Relaxed structures from a DFT study of a Si vacancy near the interface of pseudomorphic Si0.5Ge0.5 on Si(001)

They can include metastable forms and reference structures, such as a clean host or a free molecule. Learned potentials proposed many of the starting structures, and made any amorphous part.

A periodic cell (Ge60Si179, charge -2), relaxed in r2SCAN:
239
Lattice="12.174 0 0 0 12.174 0 0 0 33.1968" pbc="T T T"
Ge 7.884 0.59 0.729
Si 11.551 1.812 0.724
Si 6.652 4.254 0.708
Ge 10.311 5.456 0.712
Ge 1.807 6.657 0.74
Si 5.447 7.954 0.716
Si 3.019 3.014 0.764
Ge 9.091 9.131 0.757
Ge 0.583 10.31 0.755
Si 4.238 11.567 0.761
Si 2.382 4.809 2.144
Ge 6.052 6.1 2.087
Si 4.868 9.75 2.122
Ge 12.131 0.02 2.179
Si 3.623 1.202 2.152
Ge 7.217 2.442 2.155
Ge 10.939 3.614 2.16
Ge 9.729 7.271 2.205
Si 1.195 8.477 2.152
Si 8.458 10.949 2.157
Si 1.819 0.613 3.548
Si 0.587 4.251 3.549
Ge 4.205 5.469 3.521
Ge 3.026 9.136 3.526
Si 6.663 10.349 3.527
Si 5.414 1.777 3.567
Ge 9.072 3.019 3.608
Ge 7.846 6.649 3.631
Si 11.602 7.861 3.552
Ge 10.236 11.578 3.603
Si 12.144 6.042 4.93
Si 3.621 7.298 4.923
Si 7.266 8.55 4.918
Ge 10.97 9.694 4.931
Si 2.445 10.994 4.916
Si 6.082 12.147 4.931
Ge 1.155 2.422 4.977
Ge 4.828 3.626 4.973
Ge 9.564 1.206 5.145
Ge 8.361 4.76 5.132
Ge 1.814 6.643 6.332
Ge 5.456 7.905 6.308
Ge 9.107 9.087 6.342
Ge 0.633 10.423 6.344
Si 4.245 11.61 6.266
Si 11.503 1.812 6.414
Si 2.998 3.028 6.362
Ge 10.33 5.432 6.392
Si 7.631 0.715 6.559
Si 6.543 4.007 6.598
Ge 3.968 1.322 7.718
Ge 1.213 8.531 7.742
Ge 4.89 9.809 7.699
Ge 8.566 11.008 7.715
Si 0.093 0.076 7.794
Si 10.821 3.568 7.795
Si 2.428 4.825 7.756
Ge 6.042 6.037 7.752
Si 9.7 7.271 7.772
Si 6.417 2.164 8.328
Si 2.005 0.695 9.092
Ge 8.82 2.915 9.074
Ge 0.558 4.213 9.147
Si 7.903 6.668 9.129
Si 10.429 11.584 9.13
Si 4.23 5.428 9.175
Ge 11.53 7.906 9.175
Ge 3.066 9.176 9.164
Ge 6.739 10.4 9.178
Ge 6.236 0.326 10.305
Si 5.048 3.528 10.29
Ge 9.773 1.218 10.544
Si 1.352 2.433 10.536
Ge 8.537 4.851 10.518
Si 0.055 6.081 10.549
Ge 7.338 8.497 10.548
Si 10.953 9.78 10.531
Si 2.48 11.059 10.49
Ge 3.678 7.281 10.563
Si 3.222 3.075 11.808
Ge 4.367 11.718 11.791
Ge 11.674 1.822 11.924
Ge 6.659 4.245 11.916
Ge 10.395 5.502 11.925
Si 1.851 6.65 11.945
Si 5.518 7.899 11.95
Si 9.157 9.199 11.934
Ge 0.649 10.402 11.889
Si 7.96 0.61 11.965
Ge 4.942 9.808 13.239
Si 3.714 1.294 13.263
Si 7.372 2.439 13.319
Si 2.516 4.833 13.28
Ge 9.726 7.357 13.338
Ge 1.256 8.513 13.3
Si 8.593 10.999 13.332
Ge 11.01 3.661 13.373
Ge 6.086 6.093 13.393
Si 0.027 12.172 13.352
Ge 1.892 0.639 14.675
Ge 5.524 1.851 14.727
Si 9.134 3.075 14.731
Si 0.705 4.281 14.696
Ge 3.123 9.123 14.718
Ge 6.765 10.394 14.733
Si 10.396 11.57 14.724
Si 4.243 5.47 14.762
Si 7.938 6.683 14.762
Ge 11.579 7.972 14.768
Ge 9.755 1.233 16.122
Ge 1.263 2.476 16.142
Si 4.896 3.682 16.14
Si 8.552 4.875 16.128
Ge 0.059 6.078 16.138
Si 3.687 7.285 16.144
Si 6.112 0.022 16.156
Ge 7.342 8.512 16.163
Si 10.977 9.803 16.162
Ge 2.481 10.973 16.15
Si 7.918 0.614 17.531
Si 11.591 1.845 17.533
Si 3.109 3.068 17.539
Si 6.722 4.281 17.503
Si 10.362 5.47 17.515
Si 1.88 6.721 17.541
Si 5.482 7.906 17.535
Si 9.181 9.158 17.542
Si 0.62 10.373 17.535
Si 4.317 11.584 17.543
Si 0.02 0.021 18.898
Si 3.685 1.232 18.901
Si 7.32 2.452 18.882
Si 10.972 3.661 18.897
Si 2.471 4.885 18.901
Si 6.111 6.089 18.895
Si 9.774 7.309 18.882
Si 1.237 8.541 18.894
Si 4.89 9.742 18.896
Si 8.538 10.97 18.902
Si 1.849 0.623 20.259
Si 5.504 1.841 20.265
Si 9.143 3.052 20.258
Si 0.631 4.273 20.254
Si 4.289 5.485 20.271
Si 7.94 6.706 20.25
Si 11.589 7.916 20.259
Si 3.059 9.146 20.262
Si 6.714 10.348 20.264
Si 10.364 11.582 20.262
Si 6.101 0.005 21.624
Si 9.747 1.227 21.629
Si 1.231 2.445 21.623
Si 4.886 3.659 21.636
Si 8.535 4.878 21.622
Si 0.017 6.092 21.627
Si 3.667 7.314 21.626
Si 7.321 8.523 21.627
Si 10.967 9.745 21.62
Si 2.446 10.968 21.627
Si 7.922 0.611 22.993
Si 11.575 1.835 22.989
Si 3.053 3.05 22.992
Si 6.711 4.268 22.994
Si 10.36 5.483 22.989
Si 1.84 6.701 22.992
Si 5.491 7.918 22.991
Si 9.143 9.134 22.991
Si 0.616 10.354 22.988
Si 4.272 11.573 22.99
Si 0 0.004 24.354
Si 3.655 1.221 24.356
Si 7.31 2.436 24.357
Si 10.961 3.656 24.357
Si 2.439 4.872 24.358
Si 6.091 6.09 24.36
Si 9.745 7.306 24.357
Si 1.219 8.526 24.354
Si 4.874 9.743 24.354
Si 8.525 10.957 24.358
Si 1.825 0.612 25.719
Si 5.479 1.827 25.72
Si 9.134 3.042 25.722
Si 0.61 4.265 25.723
Si 4.263 5.477 25.723
Si 7.916 6.696 25.724
Si 11.567 7.916 25.723
Si 3.044 9.133 25.717
Si 6.695 10.348 25.721
Si 10.348 11.567 25.723
Si 9.734 1.215 27.09
Si 1.212 2.435 27.087
Si 4.865 3.648 27.088
Si 8.517 4.865 27.088
Si 12.169 6.088 27.09
Si 3.643 7.303 27.083
Si 7.297 8.52 27.087
Si 10.95 9.739 27.09
Si 2.429 10.957 27.082
Si 6.079 12.172 27.085
Si 5.465 7.906 28.447
Si 0.604 10.348 28.45
Si 4.25 11.564 28.45
Si 7.901 0.605 28.451
Si 11.56 1.82 28.455
Si 3.036 3.041 28.453
Si 6.689 4.253 28.453
Si 10.341 5.474 28.453
Si 1.819 6.696 28.455
Si 9.118 9.13 28.454
Si 3.632 1.212 29.819
Si 7.284 2.423 29.822
Si 10.945 3.644 29.818
Si 2.424 4.866 29.819
Si 6.067 6.077 29.812
Si 9.717 7.297 29.815
Si 1.204 8.524 29.818
Si 4.851 9.731 29.809
Si 8.504 10.956 29.82
Si 12.168 12.167 29.823
Si 1.815 0.599 31.2
Si 5.449 1.821 31.189
Si 9.115 3.03 31.178
Si 0.6 4.245 31.182
Si 4.245 5.471 31.19
Si 7.884 6.689 31.179
Si 11.544 7.908 31.171
Si 3.029 9.13 31.186
Si 6.668 10.344 31.176
Si 10.336 11.559 31.181
Si 9.741 1.212 32.547
Si 8.463 4.845 32.53
Si 12.15 6.077 32.517
Si 3.649 7.306 32.546
Si 7.261 8.515 32.538
Si 10.927 9.724 32.537
Si 6.034 12.157 32.544
Si 1.206 2.425 32.569
Si 4.826 3.639 32.565
Si 2.438 10.95 32.569

A periodic cell (Ge60Si179, charge -4), relaxed in r2SCAN:
239
Lattice="12.174 0 0 0 12.174 0 0 0 33.1968" pbc="T T T"
Ge 7.878 0.592 0.728
Si 11.545 1.814 0.722
Si 6.645 4.255 0.707
Ge 10.304 5.458 0.712
Ge 1.8 6.659 0.741
Si 5.441 7.957 0.717
Si 3.013 3.015 0.764
Ge 9.084 9.134 0.756
Ge 0.578 10.312 0.754
Si 4.233 11.57 0.761
Si 2.375 4.809 2.144
Ge 6.046 6.101 2.087
Si 4.861 9.752 2.122
Ge 12.126 0.022 2.178
Si 3.616 1.204 2.153
Ge 7.21 2.443 2.155
Ge 10.933 3.615 2.159
Ge 9.723 7.273 2.206
Si 1.188 8.479 2.154
Si 8.452 10.951 2.158
Si 1.814 0.615 3.548
Si 0.58 4.253 3.549
Ge 4.199 5.47 3.522
Ge 3.02 9.138 3.527
Si 6.658 10.351 3.528
Si 5.408 1.778 3.567
Ge 9.065 3.021 3.608
Ge 7.84 6.65 3.632
Si 11.597 7.862 3.553
Ge 10.232 11.581 3.602
Si 12.139 6.043 4.929
Si 3.617 7.299 4.923
Si 7.261 8.552 4.917
Ge 10.965 9.696 4.93
Si 2.441 10.996 4.917
Si 6.078 12.149 4.932
Ge 1.149 2.424 4.977
Ge 4.823 3.627 4.974
Ge 9.559 1.208 5.146
Ge 8.356 4.761 5.134
Ge 1.811 6.643 6.331
Ge 5.452 7.906 6.307
Ge 9.104 9.087 6.342
Ge 0.629 10.424 6.345
Si 4.241 11.611 6.267
Si 11.499 1.814 6.415
Si 2.993 3.028 6.362
Ge 10.327 5.433 6.393
Si 7.627 0.716 6.561
Si 6.538 4.005 6.601
Ge 3.963 1.323 7.719
Ge 1.211 8.532 7.741
Ge 4.888 9.811 7.699
Ge 8.565 11.009 7.714
Si 0.09 0.076 7.794
Si 10.821 3.569 7.797
Si 2.429 4.826 7.755
Ge 6.042 6.038 7.752
Si 9.699 7.272 7.773
Si 6.413 2.162 8.331
Si 2.002 0.694 9.091
Ge 8.823 2.914 9.072
Ge 0.56 4.213 9.147
Si 7.904 6.668 9.129
Si 10.428 11.584 9.13
Si 4.231 5.429 9.173
Ge 11.531 7.906 9.175
Ge 3.065 9.175 9.163
Ge 6.74 10.397 9.177
Ge 6.241 0.322 10.304
Si 5.05 3.53 10.289
Ge 9.778 1.219 10.544
Si 1.354 2.433 10.536
Ge 8.542 4.85 10.517
Si 0.058 6.08 10.549
Ge 7.34 8.495 10.549
Si 10.956 9.78 10.531
Si 2.482 11.059 10.489
Ge 3.68 7.281 10.563
Si 3.225 3.075 11.808
Ge 4.37 11.718 11.789
Ge 11.679 1.821 11.925
Ge 6.663 4.245 11.915
Ge 10.399 5.502 11.925
Si 1.855 6.649 11.944
Si 9.162 9.198 11.934
Ge 0.652 10.401 11.89
Si 7.966 0.611 11.964
Si 5.521 7.898 11.951
Ge 4.947 9.808 13.239
Si 3.719 1.294 13.261
Si 7.377 2.438 13.319
Si 2.52 4.832 13.28
Ge 9.731 7.356 13.339
Ge 1.262 8.511 13.3
Si 8.598 10.998 13.331
Ge 11.014 3.66 13.374
Ge 6.091 6.09 13.392
Si 0.033 12.171 13.352
Ge 1.899 0.637 14.674
Ge 5.53 1.85 14.726
Si 9.14 3.073 14.731
Si 0.71 4.28 14.697
Ge 3.129 9.122 14.719
Ge 6.771 10.393 14.733
Si 10.402 11.569 14.723
Si 4.248 5.467 14.761
Si 7.944 6.681 14.762
Ge 11.586 7.97 14.769
Ge 9.761 1.231 16.122
Ge 1.27 2.474 16.142
Si 4.902 3.68 16.14
Si 8.557 4.872 16.129
Ge 0.064 6.075 16.14
Si 3.693 7.281 16.144
Si 6.117 0.021 16.157
Ge 7.348 8.509 16.162
Si 10.983 9.802 16.161
Ge 2.487 10.971 16.152
Si 7.924 0.613 17.532
Si 11.597 1.843 17.533
Si 3.116 3.067 17.539
Si 6.729 4.279 17.503
Si 10.367 5.468 17.517
Si 1.888 6.72 17.541
Si 5.488 7.903 17.535
Si 9.188 9.156 17.542
Si 0.625 10.371 17.536
Si 4.324 11.583 17.544
Si 0.025 0.019 18.898
Si 3.691 1.23 18.9
Si 7.327 2.45 18.881
Si 10.978 3.659 18.897
Si 2.477 4.883 18.899
Si 6.116 6.086 18.894
Si 9.779 7.307 18.882
Si 1.243 8.538 18.893
Si 4.895 9.739 18.895
Si 8.544 10.967 18.901
Si 1.855 0.623 20.259
Si 5.51 1.84 20.264
Si 9.149 3.05 20.258
Si 0.637 4.272 20.254
Si 4.294 5.484 20.27
Si 7.945 6.705 20.251
Si 11.594 7.915 20.258
Si 3.065 9.145 20.262
Si 6.72 10.347 20.263
Si 10.37 11.58 20.263
Si 6.105 0.003 21.623
Si 9.751 1.225 21.629
Si 1.234 2.443 21.623
Si 4.889 3.657 21.636
Si 8.539 4.876 21.622
Si 0.02 6.09 21.627
Si 3.67 7.312 21.626
Si 7.324 8.521 21.627
Si 10.971 9.742 21.62
Si 2.45 10.966 21.627
Si 7.925 0.611 22.993
Si 11.579 1.834 22.989
Si 3.056 3.05 22.992
Si 6.714 4.268 22.994
Si 10.363 5.483 22.989
Si 1.843 6.701 22.992
Si 5.493 7.918 22.992
Si 9.146 9.134 22.991
Si 0.62 10.354 22.988
Si 4.275 11.573 22.99
Si 0.002 0.003 24.354
Si 3.655 1.22 24.356
Si 7.31 2.435 24.357
Si 10.961 3.655 24.357
Si 2.439 4.871 24.357
Si 6.092 6.089 24.359
Si 9.745 7.304 24.357
Si 1.22 8.524 24.354
Si 4.874 9.742 24.354
Si 8.526 10.955 24.357
Si 1.826 0.612 25.72
Si 5.48 1.828 25.721
Si 9.134 3.043 25.723
Si 0.61 4.266 25.724
Si 4.263 5.478 25.723
Si 7.916 6.697 25.724
Si 11.567 7.917 25.723
Si 3.044 9.134 25.718
Si 6.696 10.348 25.722
Si 10.349 11.567 25.722
Si 9.732 1.214 27.089
Si 1.209 2.435 27.087
Si 4.862 3.648 27.088
Si 8.514 4.864 27.088
Si 12.166 6.088 27.09
Si 3.641 7.302 27.083
Si 7.295 8.519 27.088
Si 10.947 9.739 27.089
Si 2.426 10.957 27.083
Si 6.077 12.171 27.085
Si 7.899 0.607 28.45
Si 5.463 7.908 28.448
Si 0.601 10.351 28.45
Si 11.557 1.822 28.453
Si 3.033 3.043 28.453
Si 6.686 4.255 28.453
Si 10.338 5.475 28.452
Si 1.816 6.698 28.455
Si 9.116 9.131 28.454
Si 4.247 11.565 28.451
Si 3.627 1.212 29.82
Si 7.279 2.423 29.821
Si 10.94 3.644 29.818
Si 2.418 4.867 29.819
Si 6.061 6.077 29.814
Si 9.712 7.297 29.815
Si 1.2 8.525 29.818
Si 4.846 9.731 29.81
Si 8.499 10.956 29.82
Si 12.162 12.169 29.824
Si 1.809 0.602 31.2
Si 5.445 1.823 31.189
Si 9.11 3.032 31.178
Si 0.594 4.246 31.183
Si 4.24 5.473 31.191
Si 7.879 6.691 31.18
Si 11.539 7.91 31.171
Si 3.024 9.132 31.188
Si 6.664 10.347 31.176
Si 10.33 11.561 31.182
Si 9.735 1.214 32.546
Si 8.455 4.846 32.529
Si 12.144 6.077 32.517
Si 3.643 7.308 32.547
Si 7.254 8.517 32.538
Si 10.922 9.726 32.536
Si 6.027 12.159 32.543
Si 1.2 2.427 32.57
Si 4.819 3.639 32.565
Si 2.433 10.952 32.568

A periodic cell (Ge60Si179, charge -4), relaxed in r2SCAN:
239
Lattice="12.174 0 0 0 12.174 0 0 0 33.1968" pbc="T T T"
Ge 7.906 0.585 0.721
Si 11.583 1.813 0.703
Si 6.67 4.258 0.699
Ge 10.335 5.47 0.69
Ge 1.831 6.665 0.746
Si 5.463 7.955 0.712
Ge 9.112 9.142 0.739
Ge 0.626 10.299 0.724
Si 3.041 3.017 0.756
Si 4.264 11.565 0.752
Ge 0.021 0.008 2.132
Si 3.648 1.202 2.137
Ge 7.243 2.442 2.138
Ge 10.982 3.629 2.122
Si 2.413 4.811 2.141
Ge 6.072 6.101 2.083
Si 4.886 9.748 2.12
Ge 9.769 7.291 2.183
Si 1.228 8.49 2.159
Si 8.477 10.944 2.155
Si 1.855 0.608 3.536
Si 5.439 1.779 3.549
Si 0.613 4.255 3.537
Ge 4.232 5.468 3.53
Ge 3.055 9.152 3.549
Si 6.677 10.337 3.532
Ge 10.318 11.543 3.532
Ge 9.12 3.033 3.553
Ge 7.883 6.68 3.594
Si 11.634 7.868 3.553
Si 0.013 6.049 4.924
Si 3.648 7.301 4.934
Si 7.275 8.538 4.933
Ge 10.997 9.694 4.938
Si 2.49 11.022 4.945
Si 6.08 12.143 4.914
Ge 9.717 1.196 5.009
Ge 1.203 2.425 4.95
Ge 4.847 3.609 4.973
Ge 8.438 4.8 5.055
Si 7.84 0.619 6.339
Ge 1.845 6.644 6.347
Ge 5.469 7.883 6.344
Ge 9.119 9.082 6.349
Si 4.27 11.676 6.332
Si 11.566 1.81 6.388
Si 3.018 3.006 6.371
Ge 10.369 5.45 6.376
Ge 0.66 10.429 6.356
Si 6.645 4.053 6.481
Ge 4.891 9.823 7.715
Ge 8.556 10.992 7.729
Si 0.079 0.068 7.807
Ge 3.976 1.398 7.843
Si 10.92 3.59 7.756
Si 2.461 4.807 7.754
Ge 6.059 5.977 7.782
Si 9.706 7.267 7.776
Ge 1.223 8.527 7.754
Si 6.955 2.136 7.891
Ge 8.975 2.954 9.035
Si 1.973 0.681 9.103
Si 7.888 6.71 9.135
Si 10.41 11.58 9.13
Ge 0.601 4.21 9.155
Si 4.267 5.256 9.207
Ge 11.53 7.905 9.18
Ge 3.078 9.141 9.184
Ge 6.672 10.575 9.204
Ge 6.105 0.624 10.321
Si 4.852 3.296 10.482
Ge 8.464 4.844 10.502
Ge 3.689 7.187 10.547
Ge 7.289 8.581 10.529
Si 10.934 9.777 10.537
Si 2.471 11.042 10.506
Ge 9.733 1.203 10.555
Si 1.302 2.407 10.569
Si 0.026 6.065 10.553
Ge 4.342 11.741 11.816
Ge 11.62 1.814 11.941
Ge 6.593 4.177 11.909
Ge 10.343 5.479 11.914
Si 1.827 6.638 11.944
Si 5.494 7.897 11.942
Si 9.125 9.206 11.93
Ge 0.628 10.4 11.894
Si 7.897 0.639 11.97
Si 3.064 3.085 11.97
Ge 4.904 9.805 13.243
Si 3.644 1.267 13.328
Ge 9.687 7.348 13.326
Ge 1.234 8.506 13.295
Si 8.553 11.009 13.318
Si 7.356 2.44 13.363
Ge 10.965 3.658 13.388
Si 2.425 4.868 13.365
Ge 6.061 6.072 13.368
Si 12.167 12.164 13.363
Ge 1.836 0.621 14.724
Ge 5.488 1.844 14.745
Ge 3.093 9.115 14.727
Ge 6.734 10.39 14.73
Si 10.355 11.569 14.722
Si 9.108 3.081 14.768
Si 0.631 4.292 14.751
Si 4.221 5.472 14.772
Si 7.905 6.67 14.758
Ge 11.548 7.962 14.758
Ge 9.732 1.227 16.137
Si 8.523 4.882 16.15
Si 6.087 0.014 16.165
Ge 1.221 2.474 16.17
Si 4.868 3.681 16.151
Ge 0.005 6.09 16.172
Si 3.665 7.282 16.155
Ge 7.315 8.505 16.158
Si 10.945 9.796 16.155
Ge 2.446 10.954 16.175
Si 7.892 0.608 17.541
Si 3.082 3.067 17.548
Si 6.694 4.28 17.514
Si 10.322 5.478 17.547
Si 1.854 6.717 17.549
Si 5.46 7.906 17.542
Si 9.155 9.151 17.541
Si 0.584 10.359 17.546
Si 11.558 1.84 17.557
Si 4.293 11.577 17.551
Si 12.172 0.013 18.909
Si 3.666 1.229 18.905
Si 7.3 2.45 18.888
Si 10.945 3.661 18.913
Si 2.447 4.883 18.907
Si 6.088 6.09 18.903
Si 9.744 7.316 18.902
Si 1.214 8.534 18.904
Si 4.871 9.739 18.903
Si 8.52 10.964 18.905
Si 1.832 0.619 20.264
Si 5.486 1.839 20.269
Si 9.12 3.049 20.269
Si 0.611 4.27 20.262
Si 4.268 5.486 20.276
Si 7.915 6.707 20.264
Si 11.569 7.913 20.27
Si 3.041 9.145 20.267
Si 6.698 10.345 20.269
Si 10.346 11.575 20.27
Si 6.09 0.004 21.626
Si 9.734 1.224 21.634
Si 1.218 2.442 21.628
Si 4.871 3.659 21.638
Si 8.519 4.878 21.629
Si 0.001 6.089 21.635
Si 3.652 7.314 21.631
Si 7.304 8.524 21.636
Si 10.956 9.743 21.629
Si 2.435 10.967 21.633
Si 7.912 0.61 22.996
Si 11.564 1.833 22.991
Si 3.042 3.049 22.994
Si 6.697 4.268 22.998
Si 10.347 5.481 22.994
Si 1.828 6.701 22.995
Si 5.476 7.919 22.997
Si 9.132 9.133 22.996
Si 0.607 10.354 22.993
Si 4.263 11.573 22.992
Si 12.17 0.005 24.356
Si 3.651 1.222 24.356
Si 7.304 2.437 24.358
Si 10.955 3.655 24.359
Si 2.433 4.873 24.358
Si 6.084 6.091 24.361
Si 9.739 7.305 24.359
Si 1.214 8.526 24.356
Si 4.868 9.745 24.357
Si 8.521 10.957 24.36
Si 1.824 0.614 25.719
Si 5.477 1.828 25.72
Si 9.131 3.042 25.723
Si 0.607 4.266 25.723
Si 4.259 5.478 25.723
Si 7.913 6.695 25.724
Si 11.564 7.916 25.723
Si 3.041 9.134 25.718
Si 6.694 10.348 25.723
Si 10.346 11.568 25.724
Si 6.084 -0.001 27.083
Si 9.737 1.217 27.09
Si 1.215 2.438 27.085
Si 4.868 3.65 27.086
Si 8.519 4.865 27.087
Si 12.17 6.09 27.088
Si 3.646 7.305 27.08
Si 7.301 8.52 27.085
Si 10.953 9.741 27.088
Si 2.432 10.96 27.08
Si 7.908 0.606 28.448
Si 3.042 3.044 28.449
Si 10.345 5.475 28.449
Si 1.824 6.699 28.45
Si 5.473 7.906 28.441
Si 0.61 10.353 28.445
Si 4.257 11.565 28.445
Si 11.566 1.825 28.451
Si 6.694 4.253 28.451
Si 9.125 9.13 28.451
Si 0.007 -0.001 29.816
Si 3.646 1.215 29.812
Si 7.296 2.424 29.819
Si 10.956 3.648 29.816
Si 2.435 4.871 29.812
Si 6.075 6.079 29.808
Si 9.727 7.298 29.811
Si 1.216 8.529 29.81
Si 4.867 9.732 29.8
Si 8.516 10.957 29.815
Si 1.833 0.602 31.19
Si 5.464 1.822 31.185
Si 9.128 3.032 31.176
Si 0.616 4.251 31.175
Si 4.257 5.473 31.186
Si 7.894 6.691 31.173
Si 11.559 7.913 31.162
Si 3.049 9.128 31.173
Si 6.683 10.344 31.17
Si 10.352 11.563 31.171
Si 9.762 1.213 32.54
Si 8.478 4.85 32.522
Si 0.003 6.088 32.509
Si 3.666 7.309 32.541
Si 7.276 8.516 32.532
Si 10.95 9.731 32.523
Si 2.471 10.95 32.548
Si 6.053 12.157 32.536
Si 1.231 2.431 32.554
Si 4.844 3.641 32.557
